Relaxed structures: P42/mnm IrO2(100) on Fm-3m Li2Te(111)

5 cells of IrO2(100) on 4 of Li2Te(111), with [010] along [10-1]; the film is strained by +2.6% and +0.6% in the plane and −2.3% along its normal. The learned potential PET-MAD placed the film on the substrate, for up to three pairs of terminations. DFT then relaxed up to 6 Å on each side of the interface, with the rest of the substrate held and the rest of the film rigid, and the same atoms of each slab alone.

The interface (30 Ir, 40 Li, 60 O and 20 Te atoms), relaxed in r2SCAN+rVV10:
150
Lattice="4.5849 0 0 0 15.8825 0 0 0 44.8" pbc="T T F"
Li 2.299 1.327 6.747
Li 0.007 5.297 6.747
Li 2.299 9.268 6.747
Li 0.007 13.238 6.747
Te 0.005 2.649 7.415
Te 2.297 6.619 7.415
Te 0.005 10.59 7.415
Te 2.297 14.561 7.415
Li 0.007 0.005 8.381
Li 2.3 3.975 8.381
Li 0.007 7.946 8.381
Li 2.3 11.917 8.381
Li 4.584 2.646 10.226
Li 2.292 6.617 10.226
Li 4.584 10.588 10.226
Li 2.292 14.558 10.226
Te 0 0 11.164
Te 2.292 3.971 11.164
Te 0 7.941 11.164
Te 2.292 11.912 11.164
Li 2.292 1.324 12.1
Li 0 5.294 12.1
Li 2.292 9.265 12.1
Li 0 13.236 12.1
Li 0 0 13.972
Li 2.292 3.971 13.972
Li 0 7.941 13.972
Li 2.292 11.912 13.972
Te 2.292 1.324 14.908
Te 0 5.294 14.908
Te 2.292 9.265 14.908
Te 0 13.236 14.908
Li 0 2.647 15.844
Li 2.292 6.618 15.844
Li 0 10.588 15.844
Li 2.292 14.559 15.844
Li 2.292 1.324 17.715
Li 0 5.294 17.715
Li 2.292 9.265 17.715
Li 0 13.236 17.715
Te 2.238 6.629 18.707
Te 0.055 10.583 18.723
Te 2.245 14.535 18.683
Te 0.075 2.646 18.804
Li 4.513 15.85 19.417
Li 4.507 7.949 19.511
Li 2.381 11.874 19.543
Li 2.414 4.043 19.618
Li 1.365 6.473 22.436
Li 1.242 12.93 22.539
Li 1.327 0.011 22.662
Li 1.309 3.459 22.669
Te 3.584 4.731 22.674
Te 3.537 8.322 22.679
Li 1.224 9.759 22.652
Te 3.545 11.241 22.745
Te 3.571 14.632 22.656
O 1.504 6.558 24.293
O 1.472 12.903 24.34
O 1.428 0.321 24.422
O 1.406 3.265 24.448
Li 0.166 1.789 24.535
O 1.391 9.747 24.453
Li 4.393 6.477 24.627
Li 0.049 13.675 24.972
Ir 2.355 4.926 25.141
Ir 2.389 14.541 25.122
Ir 2.367 8.169 25.152
Ir 2.374 11.313 25.161
Ir 2.376 1.794 25.366
O 3.283 0.205 26.026
O 3.255 3.394 26.049
O 3.25 6.539 26.02
O 3.273 9.737 25.991
O 3.285 12.92 25.994
O 0.708 1.799 26.466
O 0.931 4.983 26.585
O 0.95 8.135 26.583
O 0.964 11.325 26.611
O 0.921 14.485 26.559
Ir 0.037 0.19 27.432
Ir 0.031 3.403 27.43
Ir 0.057 6.56 27.428
Ir 0.045 9.731 27.383
Ir 0.059 12.893 27.44
O 3.75 8.15 28.243
O 3.744 1.796 28.276
O 3.771 4.99 28.286
O 3.751 11.305 28.251
O 3.773 14.478 28.284
O 1.476 0.207 28.76
O 1.473 3.377 28.759
O 1.464 6.562 28.777
O 1.45 9.73 28.761
O 1.465 12.903 28.784
Ir 2.334 1.791 29.614
Ir 2.338 4.971 29.611
Ir 2.338 8.147 29.604
Ir 2.337 11.315 29.606
Ir 2.34 14.496 29.611
O 3.217 0.203 30.438
O 3.217 3.379 30.438
O 3.217 6.556 30.438
O 3.217 9.732 30.438
O 3.217 12.909 30.438
O 0.925 1.792 30.966
O 0.925 4.968 30.966
O 0.925 8.145 30.966
O 0.925 11.322 30.966
O 0.925 14.498 30.966
Ir 0.042 0.208 31.796
Ir 0.042 3.384 31.796
Ir 0.042 6.561 31.796
Ir 0.042 9.737 31.796
Ir 0.042 12.914 31.796
O 3.766 1.795 32.662
O 3.766 4.971 32.662
O 3.766 8.148 32.662
O 3.766 11.324 32.662
O 3.766 14.501 32.662
O 1.483 0.207 33.12
O 1.483 3.384 33.12
O 1.483 6.56 33.12
O 1.483 9.737 33.12
O 1.483 12.913 33.12
Ir 2.334 1.796 33.995
Ir 2.334 4.973 33.995
Ir 2.334 8.149 33.995
Ir 2.334 11.326 33.995
Ir 2.334 14.502 33.995
O 3.146 0.208 34.91
O 3.146 3.384 34.91
O 3.146 6.561 34.91
O 3.146 9.737 34.91
O 3.146 12.914 34.91
O 0.915 1.795 35.319
O 0.915 4.971 35.319
O 0.915 8.148 35.319
O 0.915 11.324 35.319
O 0.915 14.501 35.319
Ir 0.008 0.207 36.165
Ir 0.008 3.383 36.165
Ir 0.008 6.56 36.165
Ir 0.008 9.736 36.165
Ir 0.008 12.913 36.165
O 4.06 1.796 37.164
O 4.06 4.972 37.164
O 4.06 8.149 37.164
O 4.06 11.325 37.164
O 4.06 14.502 37.164

The strained slab of P42/mnm IrO2(100) alone (30 Ir and 60 O atoms), relaxed in r2SCAN+rVV10:
90
Lattice="4.5849 0 0 0 15.8825 0 0 0 26.88" pbc="T T F"
O 1.419 0.259 7.062
O 1.42 3.435 7.062
O 1.42 6.612 7.062
O 1.419 9.789 7.062
O 1.42 12.965 7.062
Ir 2.103 1.847 7.984
Ir 2.103 5.023 7.984
Ir 2.103 8.2 7.984
Ir 2.104 11.377 7.984
Ir 2.103 14.553 7.984
O 3.036 0.259 8.79
O 3.036 3.435 8.791
O 3.035 6.612 8.79
O 3.036 9.788 8.79
O 3.035 12.965 8.791
O 0.71 1.848 9.308
O 0.71 5.024 9.308
O 0.71 8.2 9.308
O 0.71 11.377 9.308
O 0.71 14.553 9.308
Ir 4.424 0.259 10.155
Ir 4.424 3.436 10.155
Ir 4.424 6.612 10.155
Ir 4.424 9.789 10.155
Ir 4.424 12.965 10.155
O 3.561 1.847 11.007
O 3.561 5.024 11.007
O 3.562 8.201 11.007
O 3.561 11.377 11.007
O 3.562 14.554 11.007
O 1.278 0.26 11.502
O 1.278 3.436 11.502
O 1.278 6.613 11.502
O 1.278 9.789 11.502
O 1.278 12.966 11.502
Ir 2.14 1.848 12.351
Ir 2.14 5.024 12.351
Ir 2.14 8.201 12.351
Ir 2.14 11.377 12.351
Ir 2.14 14.554 12.351
O 3.018 0.26 13.178
O 3.018 3.436 13.178
O 3.018 6.613 13.178
O 3.018 9.789 13.178
O 3.018 12.966 13.178
O 0.726 1.849 13.706
O 0.726 5.025 13.706
O 0.726 8.202 13.706
O 0.726 11.378 13.706
O 0.726 14.555 13.706
Ir 4.428 0.265 14.536
Ir 4.428 3.441 14.536
Ir 4.428 6.618 14.536
Ir 4.428 9.794 14.536
Ir 4.428 12.971 14.536
O 3.567 1.852 15.402
O 3.567 5.028 15.402
O 3.567 8.205 15.402
O 3.567 11.381 15.402
O 3.567 14.558 15.402
O 1.284 0.264 15.86
O 1.284 3.441 15.86
O 1.284 6.617 15.86
O 1.284 9.794 15.86
O 1.284 12.97 15.86
Ir 2.136 1.853 16.735
Ir 2.136 5.029 16.735
Ir 2.136 8.206 16.735
Ir 2.136 11.382 16.735
Ir 2.136 14.559 16.735
O 2.947 0.265 17.65
O 2.947 3.441 17.65
O 2.947 6.618 17.65
O 2.947 9.794 17.65
O 2.947 12.971 17.65
O 0.716 1.852 18.059
O 0.716 5.028 18.059
O 0.716 8.205 18.059
O 0.716 11.381 18.059
O 0.716 14.558 18.059
Ir 4.394 0.264 18.905
Ir 4.394 3.44 18.905
Ir 4.394 6.617 18.905
Ir 4.394 9.793 18.905
Ir 4.394 12.97 18.905
O 3.861 1.853 19.904
O 3.861 5.029 19.904
O 3.861 8.206 19.904
O 3.861 11.382 19.904
O 3.861 14.559 19.904
